Relaxed point defects in HgCdSeS (R3m)

Each is one defect in a periodic cell, named by the atoms that it adds and removes. Nearby atoms may have rearranged, and its site needn't be the most stable one. Unless it was free, the lattice is the bulk crystal's, which may come from another functional.

Cd in place of one S atom (Cd13Hg12S11Se12, charge -3, atomic moments summing to 0.5 μB), relaxed in r2SCAN+rVV10:
48
Lattice="-8.4789 2.4477 -6.9273 -2.1197 -8.5668 -6.9273 -10.5986 1.2238 6.9273" pbc="T T T"
Hg -10.434 -5.97 -12.531
Cd -10.583 -3.625 -10.942
Cd -10.589 -6.1 -9.508
Se -6.397 -3.68 -7.97
Se -10.596 -3.493 -8.017
Se -14.818 -3.672 -7.94
Se -3.874 -7.517 -7.846
Se -8.422 0.45 -7.802
Hg -4.341 -5.078 -7.085
Hg -17.044 -4.843 -7.084
Hg -8.57 -4.951 -7.039
Hg -12.642 -4.909 -6.997
Hg -10.368 -1.074 -6.945
S -16.845 -4.903 -4.466
S -8.478 -4.901 -4.459
S -4.318 -4.872 -4.482
S -6.391 -1.283 -4.485
S -19.009 -1.07 -4.456
S -12.714 -4.916 -4.423
S -10.663 -1.3 -4.358
S -14.873 -1.244 -4.381
S -12.773 2.404 -4.327
Cd -6.36 1.221 -3.954
Cd -6.365 -6.146 -3.672
Cd -17.029 -2.48 -3.701
Cd -8.496 -2.453 -3.665
Cd -10.578 1.186 -3.726
Cd -10.574 -6.102 -3.617
Cd -12.772 -2.492 -3.613
Cd -4.354 -2.496 -3.594
Cd -14.894 1.203 -3.619
Cd -14.822 -6.115 -3.522
Se -10.776 -6.236 -1.015
Se -12.768 -2.473 -0.96
Se -4.217 -2.46 -0.957
Se -8.479 -2.417 -1.008
Se -6.171 1.121 -1.039
Se -14.839 1.178 -0.963
Se -10.779 1.124 -0.858
Hg -17.131 0.03 -0.168
Hg -10.583 -3.798 -0.148
Hg -8.453 0.098 -0.077
Hg -6.354 -3.656 -0.023
Hg -3.987 0.058 0.023
Hg -12.826 -0.102 0.23
S -8.484 0.02 2.506
S -12.79 -0.037 2.744
Cd -10.581 -1.165 3.441

Cd in place of one Se atom (Cd13Hg12S12Se11, charge +4), relaxed in r2SCAN+rVV10:
48
Lattice="-8.4789 2.4477 -6.9273 -2.1197 -8.5668 -6.9273 -10.5986 1.2238 6.9273" pbc="T T T"
S -10.57 -6.101 -11.173
Cd -10.652 -3.633 -10.579
Se -6.336 -3.673 -8.005
Se -14.975 -3.46 -7.953
Se -4.141 -7.214 -7.938
Se -10.562 -3.595 -7.93
Se -8.526 -0.022 -7.843
Hg -12.816 -4.616 -7.057
Hg -8.463 -4.827 -6.975
Hg -14.617 -1.077 -6.771
Hg -16.45 -5.127 -6.696
Hg -4.383 -4.87 -6.748
Hg -6.408 -1.48 -6.703
Hg -10.887 -1.361 -6.687
Hg -8.972 2.265 -6.617
S -12.755 -4.811 -4.459
Cd -10.65 -6.086 -4.38
S -8.49 -4.883 -4.418
S -12.63 2.501 -4.42
S -16.938 -4.862 -4.306
S -4.288 -4.87 -4.28
S -19.093 -1.237 -4.343
S -14.775 -1.199 -4.295
S -6.403 -1.186 -4.265
S -10.568 -1.14 -4.251
Cd -14.67 1.249 -3.762
Cd -6.413 -6.125 -3.667
Cd -16.92 -2.39 -3.733
Cd -14.783 -6.09 -3.641
Cd -8.515 -2.48 -3.641
Cd -12.65 -2.43 -3.596
Cd -4.29 -2.435 -3.641
Cd -6.314 1.25 -3.584
Cd -10.617 1.292 -3.486
Cd -16.969 2.316 -1.832
Se -8.4 -2.65 -0.981
Se -12.831 -2.504 -0.968
Se -4.146 -2.346 -1.001
Se -14.801 1.174 -0.973
Se -6.305 1.267 -0.939
Se -10.575 1.375 -0.854
Hg -8.459 -0.115 -0.57
Hg -4.146 0.092 -0.04
Hg -12.439 -0.159 0.056
Hg -10.638 -3.208 0.152
S -12.815 0.066 2.538
S -8.52 -0.028 2.572
Cd -10.84 -1.264 3.282

Cd in place of one Se atom (Cd13Hg12S12Se11, charge -2), relaxed in r2SCAN+rVV10:
48
Lattice="-8.4789 2.4477 -6.9273 -2.1197 -8.5668 -6.9273 -10.5986 1.2238 6.9273" pbc="T T T"
S -10.593 -6.104 -10.991
Cd -10.591 -3.589 -10.509
Se -6.455 -3.743 -8.042
Se -15.16 -3.798 -7.939
Se -10.743 -3.483 -7.85
Se -3.8 -7.505 -7.697
Se -8.406 0.447 -7.724
Hg -8.692 -5.004 -7.274
Hg -4.389 -5.026 -7.069
Hg -6.585 -1.319 -7.076
Hg -10.442 -0.99 -6.98
Hg -12.933 -4.726 -6.913
Hg -20.069 -4.256 -6.408
S -8.404 -4.831 -4.699
S -14.895 -1.238 -4.553
S -12.743 -4.874 -4.368
S -4.265 -4.903 -4.442
S -10.625 -1.201 -4.389
S -6.396 -1.226 -4.439
S -19.109 -1.132 -4.373
S -12.729 2.441 -4.379
S -16.882 -4.983 -4.298
Cd -10.544 -6.071 -3.78
Cd -17.03 -2.479 -3.795
Cd -6.417 -6.087 -3.67
Cd -8.504 -2.486 -3.66
Cd -4.299 -2.468 -3.692
Cd -12.783 -2.401 -3.668
Cd -14.841 1.173 -3.635
Cd -10.639 1.22 -3.584
Cd -6.31 1.193 -3.543
Cd -14.82 -6.084 -3.375
Cd -9.471 -5.64 -1.384
Se -8.777 -2.677 -1.011
Se -4.267 -2.437 -1.017
Se -13.009 -2.111 -1.032
Se -14.685 0.737 -1.015
Se -6.29 1.016 -0.891
Se -10.409 1.333 -0.92
Hg -11.503 -4.067 -0.234
Hg -6.443 -3.702 -0.224
Hg -8.451 -0.306 0.017
Hg -3.964 0.058 -0.045
Hg -15.628 2.937 -0.015
Hg -12.358 0.18 0.295
S -8.481 -0.023 2.556
S -12.692 0.006 2.747
Cd -10.547 -1.267 3.526

Cd in place of one Se atom (Cd13Hg12S12Se11, charge -4), relaxed in r2SCAN+rVV10:
48
Lattice="-8.4789 2.4477 -6.9273 -2.1197 -8.5668 -6.9273 -10.5986 1.2238 6.9273" pbc="T T T"
S -10.654 -6.174 -10.903
Cd -10.586 -3.68 -10.419
Cd -17.806 -4.533 -8.24
Se -15.03 -3.728 -8.045
Se -10.743 -3.745 -7.758
Se -8.618 0.332 -7.773
Se -3.882 -7.62 -7.719
Se -6.118 -3.54 -7.674
Hg -8.398 -4.754 -7.187
Hg -10.593 -1.215 -7.095
Hg -13.037 -5.056 -7.049
Hg -20.153 -4.588 -6.496
Hg -17.851 -2.566 -6.14
S -8.364 -4.831 -4.577
S -12.736 -4.959 -4.495
S -4.154 -4.884 -4.405
S -14.794 -1.243 -4.372
S -10.625 -1.244 -4.443
S -6.312 -1.152 -4.438
S -12.738 2.432 -4.429
S -16.851 -4.926 -4.19
Cd -10.468 -6.219 -3.855
S -19.046 -1.207 -3.932
Cd -6.291 -6.1 -3.739
Cd -8.429 -2.402 -3.725
Cd -12.704 -2.517 -3.596
Cd -4.258 -2.445 -3.605
Cd -14.871 1.204 -3.626
Cd -10.695 1.156 -3.539
Cd -6.277 1.263 -3.54
Cd -14.798 -6.142 -3.434
Cd -16.85 -2.508 -3.358
Hg -11.096 -4.81 -1.57
Se -8.712 -2.434 -1.122
Se -14.91 1.565 -0.995
Se -12.471 -2.643 -0.926
Se -4.409 -2.536 -0.943
Se -10.922 1.031 -0.897
Se -6.305 1.233 -0.867
Hg -8.597 0.017 -0.274
Hg -17.079 0.268 -0.172
Hg -14.665 -3.902 -0.131
Hg -6.684 -3.734 -0.097
Hg -4.089 -0.02 -0.142
Hg -13.325 -0.324 0.029
S -8.516 -0.106 2.366
S -12.73 0.008 2.66
Cd -10.62 -1.186 3.418

Cd in place of one Se atom (Cd13Hg12S12Se11, charge -1, atomic moments summing to 0.6 μB), relaxed in r2SCAN+rVV10:
48
Lattice="-8.4789 2.4477 -6.9273 -2.1197 -8.5668 -6.9273 -10.5986 1.2238 6.9273" pbc="T T T"
S -10.533 -6.076 -11.174
Cd -10.593 -3.606 -10.495
Se -6.515 -3.772 -7.977
Se -15.161 -3.761 -7.922
Se -10.758 -3.507 -7.833
Se -8.413 0.41 -7.755
Se -3.82 -7.492 -7.728
Hg -8.737 -5.026 -7.16
Hg -4.395 -5.02 -7.069
Hg -6.574 -1.319 -7.067
Hg -10.455 -1.007 -6.967
Hg -12.931 -4.779 -6.899
Hg -20.141 -4.315 -6.667
S -8.455 -4.87 -4.529
S -14.91 -1.252 -4.514
S -4.256 -4.907 -4.438
S -19.121 -1.166 -4.41
S -10.616 -1.199 -4.384
S -6.393 -1.222 -4.435
S -12.708 2.432 -4.375
S -16.912 -4.972 -4.345
S -12.762 -4.862 -4.338
Cd -10.609 -6.108 -3.851
Cd -17.049 -2.491 -3.738
Cd -4.298 -2.47 -3.706
Cd -10.566 1.247 -3.659
Cd -6.358 -6.116 -3.645
Cd -12.776 -2.374 -3.636
Cd -8.49 -2.438 -3.631
Cd -14.807 1.157 -3.618
Cd -6.315 1.2 -3.54
Cd -14.863 -6.092 -3.405
Cd -9.425 -5.553 -1.33
Se -8.741 -2.67 -0.987
Se -4.246 -2.429 -1.028
Se -13.026 -2.112 -1.008
Se -14.696 0.733 -1.001
Se -10.396 1.329 -0.971
Se -6.294 1.023 -0.882
Hg -11.456 -4.014 -0.214
Hg -6.391 -3.668 -0.166
Hg -15.571 2.982 -0.056
Hg -8.459 -0.263 0.043
Hg -3.968 0.047 -0.032
Hg -12.356 0.195 0.269
S -8.475 -0.038 2.602
S -12.694 0.009 2.718
Cd -10.583 -1.292 3.492

Cd in place of one Se atom (Cd13Hg12S12Se11, charge -3, atomic moments summing to 0.6 μB), loosely relaxed in r2SCAN+rVV10:
48
Lattice="-8.4789 2.4477 -6.9273 -2.1197 -8.5668 -6.9273 -10.5986 1.2238 6.9273" pbc="T T T"
S -10.575 -6.135 -11.056
Cd -10.599 -3.663 -10.423
Cd -17.817 -4.53 -8.151
Se -15.183 -3.661 -8.018
Se -10.861 -3.763 -7.774
Se -8.581 0.196 -7.783
Se -3.778 -7.591 -7.747
Se -6.212 -3.649 -7.66
Hg -8.554 -4.828 -7.187
Hg -13.201 -5.042 -7.056
Hg -10.597 -1.266 -7.033
Hg -20.142 -4.847 -6.632
Hg -18.191 -2.546 -6.051
S -8.399 -4.835 -4.572
S -12.755 -4.929 -4.531
S -4.175 -4.885 -4.393
S -14.823 -1.236 -4.395
S -10.606 -1.24 -4.411
S -6.324 -1.166 -4.409
S -12.713 2.444 -4.409
S -16.826 -4.906 -4.293
Cd -10.507 -6.203 -3.861
S -19.028 -1.184 -3.829
Cd -6.322 -6.084 -3.725
Cd -8.428 -2.423 -3.672
Cd -12.723 -2.492 -3.624
Cd -4.257 -2.447 -3.601
Cd -14.84 1.197 -3.597
Cd -10.622 1.194 -3.603
Cd -6.224 1.266 -3.56
Cd -14.794 -6.112 -3.453
Cd -16.82 -2.533 -3.353
Hg -11.071 -4.719 -1.642
Se -8.76 -2.474 -1.053
Se -10.789 1.081 -0.953
Se -14.892 1.518 -0.959
Se -12.521 -2.559 -0.939
Se -4.363 -2.513 -0.934
Se -6.228 1.18 -0.891
Hg -8.513 -0.023 -0.241
Hg -14.672 -3.874 -0.123
Hg -6.652 -3.641 -0.09
Hg -3.971 -0.005 -0.102
Hg -17.011 0.153 -0.141
Hg -13.136 -0.188 0.032
S -8.474 -0.084 2.393
S -12.731 0.022 2.651
Cd -10.6 -1.137 3.392

One interstitial Cd atom (Cd26Hg25S25Se25, charge +2), relaxed in r2SCAN+rVV10:
101
Lattice="-10.5986 -6.1191 6.9273 0 12.2383 6.9273 -10.5986 6.1191 -6.9273" pbc="T T T"
S -10.602 6.119 -4.361
Cd -12.718 4.898 -3.627
Cd -8.469 4.918 -3.62
Cd -10.578 8.567 -3.623
Se -19.046 1.242 -1.025
Se -14.85 1.246 -0.984
Se -10.602 1.254 -0.983
Se -6.408 1.253 -1.032
Se -2.127 1.307 -0.993
Se -4.288 4.834 -1.022
Se -16.947 4.873 -0.982
Se -12.736 4.884 -0.989
Se -8.507 4.875 -0.979
Se -14.817 8.545 -0.985
Se -10.629 8.547 -0.982
Se -6.415 8.534 -1.002
Se -12.718 12.174 -1.035
Se -8.558 12.224 -1.021
Se -10.524 15.857 -0.999
Hg -4.322 7.283 -0.066
Hg -6.448 10.969 -0.064
Hg -16.941 0.041 0.049
Hg -8.507 0.046 0.049
Hg -12.722 0.063 0.018
Hg -19.035 3.659 0.047
Hg -16.91 7.305 0.015
Hg -8.534 7.306 0.018
Hg -14.809 10.957 0.049
Hg -21.067 0.06 0.065
Hg -4.397 0.062 0.058
Hg -14.834 3.67 0.059
Hg -10.637 3.684 0.056
Hg -6.416 3.664 0.055
Hg -12.724 7.298 0.053
Hg -10.632 10.956 0.056
Hg -12.719 14.506 0.058
S -4.24 7.312 2.493
S -6.39 11.036 2.493
S -16.957 0.009 2.568
S -12.719 0.013 2.556
S -8.476 0.005 2.568
S -4.236 -0.005 2.558
S -19.074 3.673 2.567
S -14.824 3.684 2.592
S -10.62 3.682 2.591
S -6.362 3.668 2.572
S -2.117 3.658 2.582
S -16.955 7.345 2.554
S -12.724 7.327 2.589
S -8.492 7.341 2.558
S -14.838 11.022 2.568
S -10.606 11.021 2.573
S -12.723 14.697 2.556
S -8.488 14.7 2.585
Cd -10.609 -1.225 3.246
Cd -4.329 9.743 3.178
Cd -16.969 9.789 3.248
Cd -14.825 -1.221 3.258
Cd -6.361 -1.215 3.304
Cd -4.251 2.443 3.3
Cd -16.94 2.463 3.283
Cd -8.502 2.46 3.278
Cd -19.073 6.133 3.259
Cd -6.365 6.134 3.256
Cd -2.12 6.134 3.254
Cd -12.724 9.772 3.276
Cd -8.472 9.785 3.258
Cd -14.836 13.464 3.302
Cd -10.61 13.46 3.302
Cd -6.343 13.461 3.258
Cd -12.722 2.441 3.363
Cd -14.852 6.127 3.356
Cd -10.597 6.125 3.363
Cd -2.113 11.013 5.141
Se -10.561 -1.291 5.899
Se -8.436 2.408 5.924
Se -6.283 6.106 5.904
Se -4.314 9.741 5.92
Se -16.995 9.86 5.901
Se -12.731 9.856 5.923
Se -8.449 9.862 5.906
Se -12.721 2.374 5.998
Se -14.904 6.158 5.993
Se -10.528 6.165 5.998
Hg -12.711 4.902 6.575
Hg -10.527 1.152 6.866
Hg -8.387 4.839 6.858
Hg -14.858 8.663 6.864
Hg -10.602 8.678 6.855
Hg -12.722 -2.151 7.037
Hg -18.799 8.398 7.048
Hg -6.603 8.419 7.024
S -10.597 1.192 9.421
S -8.452 4.917 9.418
S -14.865 8.591 9.42
S -10.573 8.588 9.417
S -12.715 4.901 9.46
S -6.355 8.575 9.503
Cd -10.494 3.616 10.122
Cd -12.717 7.464 10.129
Cd -8.495 7.341 10.195

Hg in place of one Se atom (Cd25Hg26S25Se24, charge +2), relaxed in r2SCAN+rVV10:
100
Lattice="-10.5986 -6.1191 6.9273 0 12.2383 6.9273 -10.5986 6.1191 -6.9273" pbc="T T T"
Hg -10.602 6.111 -6.891
S -10.604 6.121 -4.358
Cd -12.718 4.895 -3.619
Cd -8.489 4.89 -3.635
Cd -10.608 8.568 -3.637
Se -10.595 1.128 -0.992
Se -19.099 1.212 -0.992
Se -14.851 1.211 -0.975
Se -6.346 1.213 -0.988
Se -2.098 1.23 -0.982
Se -16.972 4.898 -0.974
Se -12.711 4.902 -0.971
Se -8.487 4.882 -0.983
Se -4.228 4.907 -0.984
Se -14.922 8.625 -0.991
Se -10.614 8.575 -0.987
Se -6.31 8.598 -0.983
Se -8.462 12.248 -0.986
Se -12.725 12.257 -0.981
Se -10.575 15.924 -0.986
Hg -10.599 3.577 -0.09
Hg -12.798 7.393 -0.101
Hg -8.448 7.36 -0.097
Hg -16.984 0.023 0.032
Hg -4.215 0.042 0.027
Hg -19.06 3.637 0.03
Hg -14.835 3.672 -0.019
Hg -6.352 3.673 -0.025
Hg -2.129 3.672 0.007
Hg -10.591 11.023 -0.031
Hg -12.659 14.688 0.024
S -12.707 -0.014 2.546
S -8.475 -0.004 2.508
S -10.604 3.647 2.521
S -14.858 3.663 2.539
S -6.335 3.67 2.533
S -16.967 7.366 2.548
S -12.749 7.36 2.512
S -8.462 7.356 2.511
S -4.227 7.358 2.547
S -14.845 11.022 2.505
S -10.594 11.04 2.526
S -6.34 11.016 2.538
S -8.473 14.688 2.549
S -16.967 -0.003 2.566
S -4.226 0.011 2.565
S -19.087 3.675 2.565
S -2.114 3.687 2.553
S -12.712 14.694 2.56
Cd -10.608 6.123 2.819
Cd -12.747 2.445 3.25
Cd -8.449 2.446 3.217
Cd -14.858 6.099 3.237
Cd -6.342 6.103 3.229
Cd -12.709 9.822 3.211
Cd -8.489 9.816 3.233
Cd -14.84 -1.202 3.3
Cd -10.576 -1.197 3.321
Cd -6.353 -1.176 3.31
Cd -16.975 2.443 3.292
Cd -4.214 2.456 3.294
Cd -19.055 6.112 3.302
Cd -2.132 6.116 3.309
Cd -16.926 9.8 3.319
Cd -4.256 9.781 3.337
Cd -14.796 13.435 3.311
Cd -10.59 13.484 3.291
Cd -6.375 13.451 3.298
Se -12.645 2.437 5.912
Se -8.557 2.413 5.885
Hg -10.61 6.117 5.877
Se -14.813 6.198 5.899
Se -6.412 6.235 5.892
Se -12.777 9.741 5.881
Se -8.392 9.687 5.895
Se -10.586 -1.247 5.953
Se -16.961 9.812 5.95
Se -4.18 9.822 5.962
Hg -14.799 1.225 6.929
Hg -6.402 1.211 6.934
Hg -16.934 4.929 6.92
Hg -4.291 4.975 6.868
Hg -19.067 8.563 6.933
Hg -12.755 12.211 6.93
Hg -8.436 12.155 6.869
Hg -10.602 1.139 7.03
Hg -8.115 4.667 7.028
Hg -14.893 8.606 7.02
Hg -10.601 9.002 7.032
Hg -13.088 4.691 7.075
Hg -6.21 8.629 7.074
S -10.595 1.222 9.529
S -12.703 4.906 9.511
S -8.483 4.904 9.478
S -14.846 8.572 9.519
S -10.597 8.558 9.48
S -6.336 8.578 9.56
Cd -10.585 3.652 10.238
Cd -12.735 7.367 10.241
Cd -8.46 7.353 10.227
